Relaxed structures: Fm-3m Cu(100) on Fdd2 Sr3P4(110)

10 cells of Cu(100) on 1 of Sr3P4(110), with [01-3] along [001]; the film is strained by +3.4% and −0.5% in the plane and −1.9% along its normal. The learned potential PET-MAD placed the film on the substrate, for up to three pairs of terminations. DFT then relaxed up to 6 Å on each side of the interface, with the rest of the substrate held and the rest of the film rigid, and the same atoms of each slab alone.

The interface (Cu70P32Sr24), relaxed in r2SCAN+rVV10:
126
Lattice="5.837 0 0 0 11.2349 0 0 0 48" pbc="T T F"
P 1.218 2.711 7.313
Sr 0.048 0.093 8.091
Sr 1.423 5.525 8.126
P 1.481 8.572 8.865
P 2.832 10.353 8.899
P 5.675 3.039 8.985
Sr 2.848 2.288 9.814
Sr 4.361 8.088 10.072
P 2.929 5.511 10.677
P 1.447 7.202 10.718
P 5.812 1.627 10.823
Sr 0.012 4.585 11.712
Sr 1.481 10.211 11.725
P 1.431 1.933 12.498
P 4.322 9.467 12.779
Sr 4.386 1.211 13.492
Sr 2.927 6.787 13.543
P 4.368 4.193 14.496
P 5.782 5.913 14.476
P 2.909 9.78 14.471
Sr 1.438 3.446 15.373
Sr 5.815 9.064 15.373
P 4.368 2.7 16.249
P 5.782 0.98 16.269
P 2.909 8.348 16.274
Sr 2.927 0.106 17.203
Sr 4.386 5.682 17.253
P 4.322 8.661 17.966
P 1.404 4.935 18.291
Sr 1.467 7.914 19.004
Sr 0.008 2.255 19.054
P 2.863 1.381 19.988
P 5.828 5.248 19.983
P 1.45 10.896 20.008
Sr 2.897 4.532 20.884
Sr 4.356 10.149 20.884
P 5.828 3.816 21.786
P 2.863 7.682 21.781
P 1.45 9.403 21.761
Sr 0.008 6.809 22.714
Sr 1.467 1.15 22.765
P 1.41 4.122 23.512
P 4.399 0.445 23.802
Sr 4.365 3.464 24.471
Sr 2.911 8.923 24.464
P 4.279 6.384 25.339
P 2.899 0.785 25.377
P 5.801 8.061 25.571
Sr 1.158 5.514 26.552
Sr 5.591 11.149 26.653
P 2.595 10.459 26.999
Sr 2.72 2.308 27.933
Sr 4.041 7.837 27.923
P 5.691 3.005 28.299
P 3.14 5.183 28.999
P 3.328 10.71 29.075
Cu 1.29 4.463 30.126
Cu 0.387 2.14 30.301
Cu 4.045 3.426 30.273
Cu 4.955 5.774 30.32
Cu 5.119 11.188 30.349
Cu 2.494 6.812 30.419
Cu 1.526 10.083 30.406
Cu 2.697 1.093 30.544
Cu 0.296 7.931 30.495
Cu 3.838 9.003 30.557
Cu 2.102 2.854 32.046
Cu 0.907 0.577 32.15
Cu 4.454 1.718 32.11
Cu 5.618 3.945 32.103
Cu 3.22 5.038 32.058
Cu 0.862 6.142 32.106
Cu 4.38 7.301 32.16
Cu 2.073 8.431 32.202
Cu 5.62 9.592 32.184
Cu 3.278 10.684 32.271
Cu 5.011 0.038 33.907
Cu 2.66 1.175 33.873
Cu 0.344 2.28 33.868
Cu 3.84 3.392 33.853
Cu 1.512 4.492 33.863
Cu 4.983 5.611 33.861
Cu 2.648 6.713 33.866
Cu 0.326 7.853 33.89
Cu 3.856 8.979 33.908
Cu 1.498 10.132 33.91
Cu 0.917 0.573 35.624
Cu 4.419 1.696 35.624
Cu 2.084 2.82 35.624
Cu 5.586 3.943 35.624
Cu 3.252 5.067 35.624
Cu 0.917 6.19 35.624
Cu 4.419 7.314 35.624
Cu 2.084 8.437 35.624
Cu 5.586 9.56 35.624
Cu 3.252 10.684 35.624
Cu 5.003 0.011 37.34
Cu 2.668 1.135 37.34
Cu 0.333 2.258 37.34
Cu 3.835 3.382 37.34
Cu 1.5 4.505 37.34
Cu 5.003 5.629 37.34
Cu 2.668 6.752 37.34
Cu 0.333 7.876 37.34
Cu 3.835 8.999 37.34
Cu 1.5 10.123 37.34
Cu 0.914 0.571 39.087
Cu 4.416 1.695 39.087
Cu 2.081 2.818 39.087
Cu 5.584 3.942 39.087
Cu 3.249 5.065 39.087
Cu 0.914 6.189 39.087
Cu 4.416 7.312 39.087
Cu 2.081 8.436 39.087
Cu 5.584 9.559 39.087
Cu 3.249 10.683 39.087
Cu 5 0.009 40.77
Cu 2.665 1.132 40.77
Cu 0.331 2.256 40.77
Cu 3.833 3.379 40.77
Cu 1.498 4.503 40.77
Cu 5 5.626 40.77
Cu 2.665 6.75 40.77
Cu 0.331 7.873 40.77
Cu 3.833 8.997 40.77
Cu 1.498 10.12 40.77

The strained slab of Fm-3m Cu(100) alone (Cu70), relaxed in r2SCAN+rVV10:
70
Lattice="5.837 0 0 0 11.2349 0 0 0 24" pbc="T T F"
Cu 4.993 0.014 6.824
Cu 2.658 1.139 6.824
Cu 0.323 2.261 6.824
Cu 3.826 3.386 6.824
Cu 1.49 4.509 6.823
Cu 4.993 5.633 6.824
Cu 2.656 6.757 6.824
Cu 0.324 7.88 6.824
Cu 3.825 9.003 6.824
Cu 1.491 10.126 6.824
Cu 0.907 0.577 8.514
Cu 4.409 1.7 8.513
Cu 2.074 2.824 8.513
Cu 5.577 3.947 8.513
Cu 3.242 5.071 8.513
Cu 0.907 6.194 8.514
Cu 4.409 7.318 8.514
Cu 2.074 8.442 8.515
Cu 5.577 9.565 8.514
Cu 3.242 10.689 8.514
Cu 4.993 0.016 10.26
Cu 2.658 1.139 10.26
Cu 0.324 2.263 10.26
Cu 3.826 3.386 10.26
Cu 1.491 4.509 10.26
Cu 4.993 5.633 10.26
Cu 2.659 6.756 10.26
Cu 0.323 7.88 10.26
Cu 3.826 9.004 10.26
Cu 1.491 10.127 10.261
Cu 0.908 0.578 12.001
Cu 4.41 1.701 12.001
Cu 2.075 2.824 12.001
Cu 5.577 3.948 12.001
Cu 3.243 5.072 12.001
Cu 0.908 6.195 12.001
Cu 4.41 7.319 12.001
Cu 2.075 8.442 12.001
Cu 5.577 9.565 12.001
Cu 3.243 10.689 12.001
Cu 4.994 0.016 13.718
Cu 2.659 1.14 13.718
Cu 0.324 2.263 13.718
Cu 3.826 3.387 13.718
Cu 1.492 4.51 13.718
Cu 4.994 5.634 13.718
Cu 2.659 6.757 13.718
Cu 0.324 7.881 13.718
Cu 3.826 9.004 13.718
Cu 1.492 10.128 13.718
Cu 0.905 0.576 15.464
Cu 4.407 1.7 15.464
Cu 2.072 2.823 15.464
Cu 5.575 3.947 15.464
Cu 3.24 5.07 15.464
Cu 0.905 6.194 15.464
Cu 4.407 7.317 15.464
Cu 2.072 8.441 15.464
Cu 5.575 9.564 15.464
Cu 3.24 10.688 15.464
Cu 4.991 0.014 17.147
Cu 2.656 1.137 17.147
Cu 0.322 2.261 17.147
Cu 3.824 3.384 17.147
Cu 1.489 4.508 17.147
Cu 4.991 5.631 17.147
Cu 2.656 6.755 17.147
Cu 0.322 7.878 17.147
Cu 3.824 9.002 17.147
Cu 1.489 10.125 17.147
